Relaxed structures: P63/mmc Re(10-11) on Fm-3m MgO(100)

5 cells of Re(10-11) on 8 of MgO(100), with [1-10-1] along [01-3]; the film is strained by +4.9% and −3.8% in the plane and −0.4% along its normal. The learned potential PET-MAD placed the film on the substrate, for up to three pairs of terminations. DFT then relaxed up to 6 Å on each side of the interface, with the rest of the substrate held and the rest of the film rigid, and the same atoms of each slab alone.

The interface (Mg72O72Re60), relaxed in r2SCAN+rVV10:
204
Lattice="2.9591 5.9181 0 -8.8772 5.9181 0 0 0 43.2" pbc="T T F"
O -1.482 1.479 6.694
Mg -2.962 2.959 6.71
Mg -0.003 2.959 6.71
O -4.441 4.438 6.694
O -1.482 4.438 6.694
O 1.477 4.438 6.694
Mg -5.921 5.918 6.71
Mg -2.962 5.918 6.71
Mg -0.003 5.918 6.71
Mg 2.956 5.918 6.71
O -7.4 7.397 6.694
O -4.441 7.397 6.694
O -1.482 7.397 6.694
Mg -5.921 8.877 6.71
Mg -2.962 8.877 6.71
O -4.441 10.357 6.694
Mg -1.482 1.479 8.798
O -2.962 2.958 8.817
O -0.003 2.958 8.817
Mg -4.441 4.439 8.798
Mg -1.482 4.439 8.798
Mg 1.477 4.439 8.798
O -5.921 5.918 8.817
O -2.962 5.918 8.817
O -0.003 5.918 8.817
O 2.956 5.918 8.817
Mg -7.4 7.397 8.798
Mg -4.441 7.397 8.798
Mg -1.482 7.397 8.798
O -5.921 8.877 8.817
O -2.962 8.877 8.817
Mg -4.441 10.357 8.798
O -1.481 1.479 10.91
Mg -2.961 2.959 10.893
Mg -0.002 2.959 10.893
O -4.44 4.438 10.91
O -1.481 4.438 10.91
O 1.478 4.438 10.91
Mg -5.92 5.918 10.893
Mg -2.961 5.918 10.893
Mg -0.002 5.918 10.893
Mg 2.957 5.918 10.893
O -7.399 7.397 10.91
O -4.44 7.397 10.91
O -1.481 7.397 10.91
Mg -5.92 8.877 10.893
Mg -2.961 8.877 10.893
O -4.44 10.356 10.91
O 0 0 12.993
Mg -1.479 1.48 12.993
O -2.959 2.959 12.993
O 0 2.959 12.993
Mg -4.439 4.439 12.993
Mg -1.479 4.439 12.993
Mg 1.48 4.439 12.993
O -5.918 5.918 12.993
O -2.959 5.918 12.993
O 0 5.918 12.993
Mg -7.398 7.398 12.993
Mg -4.439 7.398 12.993
Mg -1.479 7.398 12.993
O -5.918 8.877 12.993
O -2.959 8.877 12.993
Mg -4.439 10.357 12.993
Mg 0 0 15.085
O -1.479 1.48 15.085
Mg -2.959 2.959 15.085
Mg 0 2.959 15.085
O -4.439 4.439 15.085
O -1.479 4.439 15.085
O 1.48 4.439 15.085
Mg -5.918 5.918 15.085
Mg -2.959 5.918 15.085
Mg 0 5.918 15.085
O -7.398 7.398 15.085
O -4.439 7.398 15.085
O -1.479 7.398 15.085
Mg -5.918 8.877 15.085
Mg -2.959 8.877 15.085
O -4.439 10.357 15.085
O 0 0 17.177
Mg -1.479 1.48 17.177
O -2.959 2.959 17.177
O 0 2.959 17.177
Mg -4.439 4.439 17.177
Mg -1.479 4.439 17.177
Mg 1.48 4.439 17.177
O -5.918 5.918 17.177
O -2.959 5.918 17.177
O 0 5.918 17.177
Mg -7.398 7.398 17.177
Mg -4.439 7.398 17.177
Mg -1.479 7.398 17.177
O -5.918 8.877 17.177
O -2.959 8.877 17.177
Mg -4.439 10.357 17.177
Mg 0 0.003 19.284
O -1.476 1.478 19.286
Mg -2.952 2.959 19.279
Mg -0.001 2.96 19.288
O -4.435 4.439 19.273
O -1.474 4.442 19.285
O 1.479 4.441 19.288
Mg -5.922 5.918 19.274
Mg -2.953 5.923 19.275
Mg 0.002 5.922 19.286
O -7.4 7.4 19.28
O -4.44 7.395 19.272
O -1.473 7.401 19.274
Mg -5.921 8.874 19.28
Mg -2.958 8.873 19.273
O -4.442 10.354 19.278
Mg -4.435 4.446 21.348
Mg -1.479 1.487 21.401
O -2.951 2.962 21.378
O -0.007 2.958 21.403
Mg 1.48 4.447 21.384
Mg -1.481 4.456 21.397
O -8.864 5.923 21.401
O -5.926 5.907 21.364
O -2.946 5.939 21.371
O -0.006 5.938 21.411
Mg -7.389 7.388 21.386
Mg -4.441 7.393 21.366
Mg -1.465 7.401 21.377
O -5.91 8.862 21.387
O -2.962 8.864 21.363
Mg -4.443 10.339 21.372
O 1.485 4.443 23.391
O -4.462 4.453 23.362
Mg -2.905 8.861 23.443
O -1.464 1.555 23.54
Mg -2.995 2.995 23.491
Mg 0.024 3.01 23.514
O -1.56 4.485 23.53
Mg -8.869 5.925 23.522
Mg -5.876 5.882 23.481
Mg -2.981 5.942 23.489
O -7.338 7.314 23.499
O -4.411 7.367 23.482
O -1.462 7.453 23.538
Mg -5.979 8.835 23.54
O -4.418 10.268 23.519
Mg 0.015 5.926 23.62
Re -4.348 9.854 25.65
Re -1.294 1.851 25.817
Re -2.192 4.525 25.838
Re -4.287 7.333 25.85
Re -6.977 6.88 26.049
Re -1.509 7.894 25.969
Re -4.883 4.74 26.088
Re 2.48 5.327 26.227
Re 0.784 3.315 26.314
Re -0.065 5.82 26.48
Re -5.94 8.711 27.825
Re -2.32 6.203 27.898
Re -3.17 8.651 27.874
Re 0.218 1.424 28.046
Re -1.069 3.773 27.992
Re -7.314 5.062 27.963
Re -3.773 3.891 28.178
Re -4.972 6.355 28.248
Re 0.45 7.505 28.273
Re 1.6 5.038 28.526
Re 0.715 3.144 30.042
Re -5.739 4.394 30.045
Re -0.531 5.565 30.05
Re -6.93 6.8 30.05
Re -1.655 7.916 30.029
Re -4.419 8.031 30.287
Re -5.536 10.387 30.341
Re -2.04 3.301 30.397
Re -3.258 5.654 30.354
Re -0.924 0.896 30.458
Re -4.098 3.75 32.137
Re 1.228 4.934 32.137
Re -5.282 6.118 32.137
Re 0.044 7.301 32.137
Re -6.466 8.485 32.137
Re -0.342 2.669 32.475
Re -1.526 5.037 32.475
Re -8.036 6.22 32.475
Re -2.709 7.404 32.475
Re -3.893 9.771 32.475
Re -2.453 3.095 34.261
Re -3.637 5.463 34.261
Re 1.69 6.646 34.261
Re -4.82 7.83 34.261
Re -6.004 10.197 34.261
Re 0.105 4.374 34.604
Re -6.405 5.557 34.604
Re -1.079 6.741 34.604
Re -7.589 7.925 34.604
Re -2.262 9.108 34.604
Re -0.793 2.446 36.281
Re -1.977 4.814 36.281
Re -8.486 5.997 36.281
Re -3.16 7.181 36.281
Re -4.344 9.548 36.281
Re -3.508 2.569 36.565
Re 1.818 3.753 36.565
Re -4.692 4.936 36.565
Re 0.635 6.12 36.565
Re -5.875 7.304 36.565

The strained slab of P63/mmc Re(10-11) alone (Re60), relaxed in r2SCAN+rVV10:
60
Lattice="2.9591 5.9181 0 -8.8772 5.9181 0 0 0 24" pbc="T T F"
Re -1.56 2.065 6.635
Re 2.625 5.68 6.631
Re -3.923 6.872 6.613
Re -3.098 4.29 6.734
Re -5.471 9.033 6.731
Re 0.714 3.303 6.907
Re -0.006 5.806 6.922
Re -1.593 7.882 6.919
Re -5.575 4.536 6.965
Re -6.799 6.838 6.973
Re -0.001 1.388 8.73
Re -1.097 3.844 8.685
Re -2.317 6.105 8.688
Re -3.538 8.519 8.694
Re -4.661 10.868 8.727
Re -3.934 3.845 9.014
Re 1.478 5.08 8.967
Re -5.034 6.268 8.957
Re 0.303 7.478 8.964
Re -6.29 8.606 9.02
Re 0.495 3.136 10.802
Re -5.977 4.331 10.8
Re -0.61 5.538 10.787
Re -7.176 6.672 10.803
Re -1.884 7.83 10.785
Re -1.071 0.859 11.124
Re -2.214 3.251 11.106
Re -3.426 5.592 11.105
Re -4.604 7.973 11.116
Re -5.778 10.338 11.122
Re -4.291 3.688 12.886
Re 1.036 4.871 12.886
Re -5.474 6.055 12.886
Re -0.148 7.239 12.886
Re -6.658 8.422 12.886
Re -0.534 2.607 13.224
Re -1.718 4.974 13.224
Re -8.228 6.157 13.224
Re -2.902 7.341 13.224
Re -4.085 9.708 13.224
Re -2.646 3.033 15.009
Re -3.829 5.4 15.009
Re 1.497 6.584 15.009
Re -5.013 7.767 15.009
Re -6.196 10.135 15.009
Re -0.087 4.311 15.352
Re -6.597 5.495 15.352
Re -1.271 6.678 15.352
Re -7.781 7.862 15.352
Re -2.455 9.046 15.352
Re -0.985 2.384 17.029
Re -2.169 4.751 17.029
Re -8.679 5.935 17.029
Re -3.353 7.118 17.029
Re -4.536 9.486 17.029
Re -3.7 2.506 17.313
Re 1.626 3.69 17.313
Re -4.884 4.874 17.313
Re 0.442 6.057 17.313
Re -6.068 7.241 17.313
